Relaxed structures from a DFT study of one Co atom on free-standing monolayer 1H-WS2 with two neighbouring S vacancies in the upper face

They can include metastable forms and reference structures, such as a clean host or a free molecule. Learned potentials proposed many of the starting structures, and made any amorphous part.

A slab (CoS52W27, net moment 3 μB), relaxed in r2SCAN+rVV10:
80
Lattice="14.2655 8.2362 0 -14.2655 8.2362 0 0 0 17" pbc="T T F"
S -0.81 1.437 6.786
S 11.882 6.877 6.929
S 0.774 15.1 6.879
S 2.367 1.411 6.968
S -5.554 4.141 7.044
S -2.402 4.147 6.972
S 0.809 4.134 6.984
S -10.292 6.881 6.99
S -0.796 6.9 7.033
S 0.793 9.621 7.049
S 10.298 9.642 6.981
S 2.396 12.345 6.982
S -0.795 12.357 6.997
S 5.564 12.359 7.041
S 3.97 4.12 7.081
S 7.134 4.135 7.096
S -7.137 6.895 7.066
S -3.974 6.897 7.059
S 2.388 6.869 7.063
S 5.556 6.866 7.088
S 8.723 6.88 7.061
S -8.733 9.639 7.081
S -5.556 9.64 7.091
S -2.386 9.637 7.065
S 3.973 9.607 7.061
S 7.14 9.615 7.06
S -3.955 12.381 7.073
W 13.491 7.907 8.358
W -2.302 2.281 8.462
W 0.683 2.253 8.464
W -0.797 5.026 8.548
W -11.97 7.777 8.479
W 0.811 13.308 8.503
W 3.908 2.281 8.624
W -3.957 5.041 8.595
W 2.363 5.023 8.612
W -7.135 5.052 8.614
W 8.738 5.065 8.64
W -8.749 7.795 8.613
W -5.553 7.799 8.638
W -2.376 7.798 8.617
W 0.792 7.787 8.611
W 3.963 7.787 8.637
W 7.153 7.798 8.636
W 10.366 7.824 8.562
W 2.379 10.547 8.6
W 5.556 10.538 8.619
W 8.742 10.545 8.599
W -3.953 10.556 8.641
W -0.783 10.556 8.608
W -2.319 13.335 8.577
W 3.947 13.288 8.565
W 5.544 5.04 8.655
W -7.146 10.542 8.657
S 2.152 1.291 10.1
S -2.327 4.05 10.097
S 0.722 4.027 10.101
S -10.421 6.881 10.109
S 12.089 7.018 10.084
S 10.431 9.642 10.101
S 2.351 12.427 10.124
S -0.731 12.452 10.133
S -5.533 4.132 10.168
S 3.923 4.104 10.196
S 7.145 4.143 10.214
S -0.792 6.839 10.152
S -7.16 6.878 10.184
S -3.951 6.861 10.18
S 2.36 6.855 10.183
S 5.557 6.884 10.204
S 8.793 6.917 10.172
S -8.77 9.609 10.195
S -5.543 9.63 10.208
S -2.357 9.636 10.186
S 0.797 9.63 10.168
S 3.958 9.637 10.182
S 7.164 9.638 10.182
S -3.901 12.421 10.176
S 5.526 12.385 10.16
Co 0.641 15.258 10.182

A slab (CoS52W27, net moment 3 μB), relaxed in r2SCAN+rVV10:
80
Lattice="14.2655 8.2362 0 -14.2655 8.2362 0 0 0 17" pbc="T T F"
Co -11.833 7.828 6.319
S 0.716 15.036 7.242
S -0.832 1.375 7.286
S 2.348 1.467 7.363
S 0.791 4.145 7.441
S -10.244 6.823 7.397
S 11.903 6.875 7.41
S 2.38 12.3 7.428
S -5.553 4.118 7.529
S -2.406 4.121 7.463
S 3.975 4.115 7.543
S -7.13 6.874 7.533
S -3.974 6.872 7.54
S -0.803 6.885 7.512
S 2.388 6.854 7.536
S 8.734 6.867 7.54
S -8.727 9.627 7.529
S -2.387 9.613 7.536
S 0.79 9.589 7.517
S 3.977 9.58 7.534
S 7.148 9.595 7.543
S 10.306 9.628 7.476
S -0.787 12.32 7.456
S 5.567 12.323 7.506
S -3.952 12.362 7.534
S 7.14 4.123 7.564
S 5.562 6.852 7.564
S -5.552 9.62 7.559
W 13.561 7.832 8.835
W 0.672 2.258 8.908
W -12.062 7.759 8.902
W 0.821 13.31 8.923
W -2.292 2.262 8.961
W -0.801 5.014 9.027
W 10.379 7.808 9.042
W -2.308 13.313 9.03
W 3.921 13.25 9.006
W -7.146 5.035 9.083
W -3.96 5.022 9.081
W 2.359 5.003 9.075
W 5.546 5.022 9.124
W -8.757 7.795 9.062
W -5.557 7.78 9.111
W -2.38 7.781 9.096
W 0.791 7.768 9.086
W 3.965 7.766 9.112
W 7.158 7.777 9.116
W -10.352 10.493 9.068
W -7.148 10.524 9.115
W -3.951 10.541 9.108
W -0.781 10.534 9.074
W 2.374 10.521 9.063
W 5.554 10.516 9.094
W 8.744 10.525 9.087
W -5.518 13.282 9.11
S 2.124 1.247 10.52
S -10.49 6.879 10.512
S -2.141 15.231 10.531
S -2.325 4.038 10.587
S 0.723 4.004 10.57
S -5.546 4.118 10.648
S -0.794 6.825 10.632
S -7.184 6.866 10.647
S 8.804 6.893 10.648
S -8.783 9.589 10.65
S 0.796 9.615 10.64
S 10.437 9.619 10.593
S -3.885 12.407 10.641
S 2.328 12.427 10.568
S 5.501 12.377 10.622
S -0.71 12.454 10.576
S 3.918 4.071 10.654
S -3.958 6.848 10.661
S 2.36 6.829 10.655
S 5.558 6.86 10.681
S -5.548 9.617 10.674
S -2.357 9.626 10.659
S 3.952 9.621 10.655
S 7.16 9.617 10.664
S -7.117 12.357 10.679

A slab (CoS52W27, net moment 3 μB), relaxed in r2SCAN+rVV10:
80
Lattice="14.2655 8.2362 0 -14.2655 8.2362 0 0 0 17" pbc="T T F"
Co -13.448 8.706 6.381
S -0.923 1.41 7.154
S 0.762 14.964 7.153
S 0.808 4.142 7.345
S -10.273 6.862 7.345
S -11.763 9.679 7.267
S -2.403 15.083 7.286
S -2.419 4.124 7.389
S -0.8 6.878 7.446
S 10.27 9.627 7.398
S -0.792 12.314 7.397
S 2.364 12.312 7.389
S 5.558 12.338 7.446
S -5.56 4.119 7.465
S 3.996 4.134 7.466
S -7.126 6.87 7.468
S -3.974 6.872 7.478
S 2.388 6.864 7.468
S 5.557 6.862 7.5
S 8.711 6.86 7.466
S -8.686 9.628 7.466
S -5.543 9.615 7.5
S -2.383 9.607 7.48
S 0.789 9.595 7.464
S 3.967 9.592 7.478
S 7.13 9.602 7.48
S -3.967 12.347 7.466
S -7.124 12.357 7.499
W -0.789 16.015 8.701
W 0.74 2.219 8.763
W -11.973 7.765 8.763
W -2.332 2.242 8.878
W -0.796 4.992 8.945
W 0.777 13.329 8.878
W 3.927 13.284 8.945
W 3.953 2.281 8.996
W -7.145 5.036 9.024
W -3.963 5.02 9.014
W 2.366 5.003 8.994
W -8.749 7.781 8.994
W -2.376 7.772 9.035
W 0.79 7.764 9.024
W 10.365 7.792 8.957
W -0.784 10.533 9.021
W 2.367 10.528 9.014
W 5.544 10.526 9.035
W 8.732 10.525 9.021
W -5.525 13.281 9.043
W -2.333 13.313 8.956
W 5.551 5.031 9.058
W -5.553 7.777 9.052
W 3.96 7.772 9.052
W 7.151 7.782 9.051
W -7.132 10.526 9.058
W -3.949 10.535 9.05
S 2.166 1.249 10.403
S 0.735 3.947 10.452
S -2.324 4.018 10.504
S -10.479 6.896 10.451
S 10.425 9.598 10.521
S 2.319 12.448 10.503
S -0.739 12.463 10.521
S -2.153 15.227 10.454
S -5.544 4.115 10.586
S 3.922 4.083 10.586
S -3.954 6.839 10.599
S -0.789 6.798 10.56
S 2.357 6.819 10.587
S -7.18 6.865 10.587
S 5.556 6.866 10.618
S 8.799 6.895 10.577
S -8.767 9.589 10.586
S -5.54 9.612 10.618
S -2.356 9.616 10.601
S 0.793 9.611 10.586
S 3.947 9.626 10.599
S 7.152 9.621 10.601
S -7.116 12.362 10.618
S -3.893 12.407 10.577
S 5.495 12.388 10.56

A slab (CoS52W27, net moment 3 μB), relaxed in r2SCAN+rVV10:
80
Lattice="14.2655 8.2362 0 -14.2655 8.2362 0 0 0 17" pbc="T T F"
S -0.812 1.891 6.545
S 2.356 1.419 7.095
S 0.862 4.213 7.108
S -2.442 4.277 7.06
S -10.261 6.852 7.146
S 10.25 9.596 7.091
S -5.571 4.141 7.197
S 4.008 4.119 7.216
S 8.715 6.849 7.242
S -7.119 6.884 7.237
S -3.976 6.926 7.232
S -0.779 6.947 7.193
S -8.698 9.645 7.204
S 7.124 9.603 7.239
S -0.794 12.312 7.232
S 2.385 12.339 7.211
S 5.543 12.351 7.242
S -2.441 14.999 7.159
S 0.779 15.162 7.209
S 7.155 4.132 7.285
S 2.413 6.873 7.254
S 5.564 6.86 7.277
S -5.542 9.639 7.281
S -2.375 9.632 7.275
S 0.818 9.615 7.266
S 3.978 9.6 7.266
S -3.941 12.348 7.289
Co 13.255 8.258 7.439
W -2.276 2.364 8.431
W 0.556 2.247 8.485
W -11.831 7.886 8.628
W -3.967 5.057 8.74
W -0.783 5.058 8.663
W 10.356 7.786 8.726
W -10.322 10.474 8.711
W 8.751 10.54 8.736
W 0.751 13.262 8.743
W -7.132 5.044 8.788
W 2.395 4.995 8.765
W 5.557 5.026 8.834
W 8.748 5.05 8.843
W -8.741 7.796 8.767
W -5.55 7.796 8.822
W -2.368 7.786 8.805
W 0.807 7.772 8.804
W 3.979 7.776 8.838
W 7.162 7.785 8.822
W -7.142 10.533 8.837
W -0.77 10.519 8.835
W 2.399 10.53 8.818
W 5.559 10.529 8.818
W -2.32 13.246 8.839
W 3.939 13.303 8.771
W -3.955 10.531 8.855
W -0.283 15.636 9.348
S -2.304 4.027 10.173
S 0.721 3.953 10.178
S 10.521 9.665 10.165
S 3.916 4.015 10.33
S -5.516 4.113 10.324
S -0.781 6.805 10.327
S -10.397 6.942 10.291
S -8.802 9.59 10.345
S 2.344 12.432 10.342
S 5.533 12.389 10.349
S 1.037 0.717 10.438
S 7.143 4.129 10.402
S -3.951 6.84 10.356
S 2.375 6.807 10.365
S -7.163 6.874 10.354
S 5.57 6.864 10.397
S 8.798 6.918 10.359
S -5.559 9.61 10.404
S -2.357 9.595 10.4
S 0.825 9.592 10.385
S 3.981 9.621 10.395
S 7.199 9.637 10.356
S -3.931 12.371 10.414
S -0.735 12.371 10.407
S 11.97 6.91 10.455

A slab (CoS52W27, net moment 3 μB), relaxed in r2SCAN+rVV10:
80
Lattice="14.2655 8.2362 0 -14.2655 8.2362 0 0 0 17" pbc="T T F"
Co 11.91 8.647 6.533
S -0.65 1.528 6.851
S -2.375 14.877 6.986
S 0.81 15.058 7.001
S 10.211 9.701 7.126
S 0.843 4.138 7.23
S -2.393 4.17 7.172
S 8.687 6.831 7.243
S -10.297 6.881 7.226
S -11.859 9.613 7.2
S -0.76 12.301 7.231
S 2.37 12.325 7.227
S 3.976 4.101 7.331
S -5.575 4.155 7.274
S 5.541 6.842 7.332
S -7.143 6.884 7.316
S -3.972 6.885 7.313
S -0.787 6.889 7.288
S 2.392 6.856 7.323
S -8.723 9.621 7.333
S -5.558 9.606 7.347
S -2.378 9.605 7.323
S 0.795 9.591 7.31
S 3.957 9.592 7.313
S 7.102 9.602 7.283
S -7.139 12.336 7.338
S -3.969 12.306 7.299
S 5.551 12.348 7.28
W 13.516 7.835 8.435
W -2.277 2.288 8.603
W 0.717 2.216 8.673
W -12.008 7.722 8.682
W 10.354 7.774 8.68
W 0.808 13.358 8.704
W -3.953 5.018 8.826
W -0.788 5.004 8.783
W 8.709 10.544 8.807
W -2.316 13.272 8.78
W 3.933 13.284 8.796
W -7.147 5.041 8.856
W 2.379 5.008 8.868
W 5.548 5.018 8.903
W -8.756 7.78 8.863
W -5.557 7.772 8.896
W -2.371 7.771 8.876
W 0.797 7.766 8.876
W 3.965 7.774 8.893
W 7.155 7.777 8.853
W -10.347 10.493 8.87
W -7.142 10.517 8.911
W -3.953 10.519 8.894
W -0.773 10.53 8.862
W 2.37 10.534 8.855
W 5.542 10.526 8.859
W -5.523 13.273 8.859
S 12.125 7.014 10.162
S 10.451 9.599 10.218
S -2.317 3.988 10.305
S 0.732 3.979 10.328
S -10.462 6.871 10.337
S -12.124 9.466 10.307
S -0.715 12.472 10.349
S 2.322 12.453 10.346
S -5.535 4.105 10.396
S -3.95 6.822 10.43
S -0.788 6.8 10.408
S 2.37 6.836 10.446
S -7.173 6.854 10.437
S 5.577 6.871 10.445
S 8.831 6.909 10.362
S -2.351 9.613 10.444
S 0.8 9.616 10.433
S 3.957 9.631 10.435
S 7.167 9.617 10.405
S -3.89 12.405 10.403
S 5.506 12.377 10.399
S 3.931 4.078 10.451
S -8.772 9.587 10.45
S -5.543 9.603 10.467
S -7.103 12.367 10.455

A slab (CoS52W27, net moment 3 μB), relaxed in r2SCAN+rVV10:
80
Lattice="14.2655 8.2362 0 -14.2655 8.2362 0 0 0 17" pbc="T T F"
S -0.843 1.48 6.794
S -2.433 4.228 6.914
S -10.216 6.849 6.94
S 10.214 9.663 6.934
S 2.489 12.267 6.887
S 2.367 1.401 6.969
S 0.798 4.121 6.974
S -5.563 4.163 7.007
S 2.368 6.84 7.048
S -7.103 6.907 7.036
S -3.974 6.933 7.042
S -0.805 6.902 7.023
S 8.652 6.86 7.017
S 11.803 6.89 6.961
S 0.783 9.597 7.03
S 3.985 9.553 7.018
S 7.113 9.602 7.018
S -0.828 12.33 6.967
S 5.592 12.342 7
S 3.96 4.103 7.073
S 7.126 4.128 7.091
S 5.527 6.835 7.064
S -8.723 9.64 7.071
S -2.382 9.643 7.067
S -5.546 9.66 7.086
S -3.956 12.391 7.064
S 0.766 15.102 7.106
Co 12.795 8.322 8.251
W 0.678 2.256 8.443
W -2.389 2.395 8.404
W 0.88 13.142 8.413
W -0.817 5.027 8.534
W -11.809 7.775 8.477
W 10.23 7.832 8.524
W 3.984 13.258 8.516
W 3.906 2.269 8.614
W 2.343 5.002 8.603
W 5.529 5.028 8.646
W -7.125 5.061 8.581
W -3.972 5.075 8.57
W 8.727 5.071 8.63
W -8.706 7.784 8.588
W -5.543 7.815 8.628
W -2.379 7.804 8.614
W 0.785 7.774 8.598
W 3.95 7.757 8.616
W 7.111 7.786 8.609
W 2.409 10.494 8.553
W 5.549 10.516 8.579
W -3.947 10.573 8.643
W -0.776 10.557 8.602
W 8.697 10.564 8.558
W -2.337 13.327 8.583
W -7.144 10.542 8.652
W 0.096 15.328 9.354
S 2.152 1.28 10.111
S 0.693 4.005 10.092
S -5.547 4.142 10.138
S -2.366 4.088 10.085
S -10.344 6.84 10.101
S -0.797 6.835 10.144
S 11.983 7.073 10.063
S 0.815 9.62 10.146
S 10.367 9.68 10.056
S 2.402 12.364 10.074
S 5.541 12.367 10.119
S 3.909 4.087 10.189
S 7.137 4.142 10.206
S 2.346 6.833 10.172
S -7.14 6.874 10.169
S -3.956 6.876 10.174
S 5.533 6.869 10.192
S 8.725 6.921 10.163
S -8.764 9.595 10.183
S -5.538 9.642 10.206
S -2.348 9.644 10.185
S 3.965 9.607 10.154
S 7.139 9.636 10.15
S -3.908 12.437 10.183
S -0.71 12.475 10.154

A slab (CoS52W27, net moment 3 μB), relaxed in r2SCAN+rVV10:
80
Lattice="14.2655 8.2362 0 -14.2655 8.2362 0 0 0 17" pbc="T T F"
Co 13.387 7.744 6.289
S -0.802 1.455 7.28
S 0.847 15.071 7.277
S 2.407 1.406 7.431
S 11.781 6.816 7.367
S -2.411 4.121 7.493
S 0.812 4.131 7.484
S -10.296 6.897 7.484
S -0.804 6.877 7.547
S 10.278 9.636 7.481
S -0.796 12.34 7.478
S 2.351 12.346 7.492
S 5.54 12.36 7.547
S -5.568 4.132 7.556
S 3.967 4.127 7.573
S 7.119 4.125 7.591
S -7.142 6.881 7.571
S -3.98 6.875 7.571
S 2.376 6.87 7.57
S 5.535 6.868 7.593
S 8.685 6.871 7.556
S -8.721 9.631 7.573
S -5.564 9.617 7.593
S -2.394 9.613 7.568
S 0.782 9.607 7.556
S 3.952 9.61 7.571
S 7.117 9.615 7.569
S -3.986 12.343 7.555
W 0.751 2.209 8.937
W -11.993 7.808 8.936
W 13.51 7.811 8.857
W -2.328 2.223 8.972
W 10.339 7.814 9.046
W -2.342 13.304 9.045
W 0.745 13.365 8.97
W 3.918 2.277 9.106
W -7.153 5.045 9.122
W -3.966 5.022 9.108
W -0.799 4.997 9.057
W 2.359 5.018 9.111
W 8.724 5.051 9.129
W -8.754 7.793 9.111
W -5.561 7.782 9.147
W -2.384 7.779 9.127
W 0.78 7.778 9.122
W 3.946 7.788 9.147
W 7.131 7.793 9.14
W -3.965 10.538 9.139
W 2.353 10.549 9.107
W 5.532 10.542 9.127
W 8.728 10.532 9.105
W -0.794 10.55 9.104
W 3.914 13.304 9.056
W 5.534 5.037 9.154
W -7.15 10.533 9.154
S 12.084 6.99 10.535
S 2.178 1.274 10.587
S -2.333 4.011 10.599
S 0.734 3.984 10.588
S -10.464 6.903 10.587
S 10.414 9.607 10.613
S -0.752 12.473 10.612
S 2.293 12.469 10.597
S -5.549 4.117 10.677
S 3.917 4.093 10.692
S 7.138 4.136 10.709
S -3.959 6.844 10.692
S -0.799 6.814 10.661
S 2.348 6.845 10.691
S -7.177 6.869 10.692
S 5.541 6.878 10.711
S 8.779 6.902 10.665
S -8.775 9.604 10.692
S -5.552 9.618 10.711
S -2.364 9.628 10.688
S 0.778 9.631 10.676
S 3.935 9.645 10.691
S 7.143 9.633 10.688
S -3.912 12.41 10.665
S 5.488 12.396 10.661

A slab (CoS52W27, net moment 3 μB), relaxed in r2SCAN+rVV10:
80
Lattice="14.2655 8.2362 0 -14.2655 8.2362 0 0 0 17" pbc="T T F"
S -0.793 1.845 6.574
S -2.453 4.253 7.027
S 2.368 1.384 7.073
S 0.847 4.22 7.064
S -10.287 6.863 7.126
S -0.806 6.944 7.131
S 10.268 9.596 7.075
S -0.842 12.298 7.149
S 2.399 12.308 7.105
S -2.488 14.998 7.099
S 0.749 15.101 7.082
S -5.579 4.132 7.161
S 3.977 4.119 7.202
S 7.127 4.121 7.247
S -7.148 6.881 7.204
S -4.004 6.914 7.186
S 2.398 6.883 7.188
S 5.554 6.854 7.229
S 8.701 6.851 7.204
S -8.735 9.621 7.217
S -5.577 9.629 7.24
S -2.41 9.625 7.21
S 0.793 9.61 7.186
S 3.982 9.59 7.196
S 7.129 9.599 7.192
S -3.976 12.345 7.235
S 5.546 12.348 7.183
Co 13.253 8.195 7.458
W -2.258 2.364 8.427
W 0.64 2.319 8.476
W -0.808 5.066 8.616
W -11.942 7.787 8.624
W 0.761 13.224 8.632
W 3.889 2.277 8.733
W -7.144 5.038 8.748
W -3.979 5.049 8.701
W 2.367 5.034 8.726
W -2.392 7.787 8.746
W 0.788 7.78 8.736
W 10.346 7.781 8.696
W 2.385 10.516 8.733
W 8.749 10.533 8.703
W 3.924 13.281 8.701
W 5.533 5.029 8.796
W 8.723 5.046 8.799
W -8.756 7.78 8.751
W -5.573 7.786 8.782
W 3.964 7.779 8.777
W 7.147 7.785 8.777
W -7.165 10.527 8.805
W -3.977 10.526 8.801
W -0.795 10.513 8.759
W 5.553 10.524 8.758
W -2.358 13.25 8.785
W -0.299 15.471 9.279
S -2.313 4.037 10.146
S 10.515 9.658 10.141
S 2.09 1.334 10.176
S 0.685 4.023 10.165
S -5.527 4.107 10.286
S 3.899 4.087 10.322
S -3.963 6.84 10.31
S -0.8 6.823 10.267
S 2.351 6.842 10.314
S -10.437 6.879 10.255
S -7.175 6.857 10.327
S 5.551 6.872 10.348
S 8.775 6.913 10.319
S -8.806 9.598 10.329
S -2.371 9.597 10.339
S 0.806 9.599 10.309
S 3.963 9.623 10.326
S 7.183 9.636 10.311
S -0.744 12.373 10.319
S 2.328 12.403 10.255
S 5.511 12.376 10.293
S 7.121 4.128 10.364
S -5.573 9.604 10.363
S -3.953 12.362 10.36
S -2.327 15.124 10.426

A slab (CoS52W27, net moment 3 μB), relaxed in r2SCAN+rVV10:
80
Lattice="14.2655 8.2362 0 -14.2655 8.2362 0 0 0 17" pbc="T T F"
S 0.839 15.037 6.787
S -0.802 1.34 6.879
S -2.369 15.072 6.929
S -5.537 4.096 7.048
S -2.377 4.123 6.981
S 0.814 4.102 6.99
S -10.28 6.853 6.984
S -0.78 6.859 7.041
S -11.86 9.564 6.968
S 0.809 9.576 7.044
S 10.304 9.589 6.997
S -0.766 12.317 6.981
S 2.391 12.303 6.972
S 5.578 12.316 7.033
S 3.981 4.073 7.081
S 2.403 6.828 7.066
S 5.571 6.824 7.091
S 8.745 6.841 7.073
S -7.122 6.853 7.062
S -3.959 6.857 7.061
S -8.712 9.598 7.08
S -5.541 9.598 7.087
S -2.368 9.595 7.06
S 3.986 9.566 7.059
S 7.153 9.571 7.064
S -7.118 12.331 7.096
S -3.946 12.335 7.061
W -0.672 15.95 8.359
W 0.75 2.201 8.48
W -2.335 2.268 8.502
W -11.972 7.685 8.464
W 0.825 13.322 8.462
W 3.954 13.253 8.548
W -7.125 5.012 8.61
W -3.942 5.007 8.599
W -0.784 4.994 8.565
W 2.376 4.981 8.613
W 3.978 7.747 8.638
W -8.733 7.755 8.612
W -5.54 7.758 8.636
W -2.361 7.762 8.619
W 0.808 7.751 8.613
W 7.166 7.755 8.641
W 10.389 7.78 8.577
W -10.335 10.464 8.624
W -3.936 10.516 8.635
W -0.762 10.518 8.598
W 2.388 10.509 8.594
W 5.565 10.499 8.617
W 8.75 10.5 8.607
W -5.51 13.255 8.64
W -2.306 13.285 8.562
W 5.557 4.997 8.656
W -7.128 10.501 8.655
S -2.327 4.043 10.124
S 0.749 3.991 10.109
S -10.417 6.832 10.1
S -12.07 9.438 10.099
S 10.418 9.597 10.133
S -0.7 12.432 10.101
S 2.344 12.415 10.096
S -2.143 15.18 10.084
Co -0.734 1.148 10.182
S -5.528 4.095 10.168
S 3.937 4.056 10.195
S -7.149 6.836 10.183
S -3.94 6.829 10.181
S -0.776 6.813 10.159
S 2.377 6.816 10.184
S 5.569 6.84 10.208
S 8.807 6.867 10.176
S -8.749 9.565 10.196
S -5.525 9.59 10.204
S -2.337 9.605 10.182
S 0.812 9.598 10.167
S 3.967 9.604 10.179
S 7.166 9.597 10.186
S -7.105 12.336 10.213
S -3.879 12.376 10.172
S 5.527 12.351 10.152
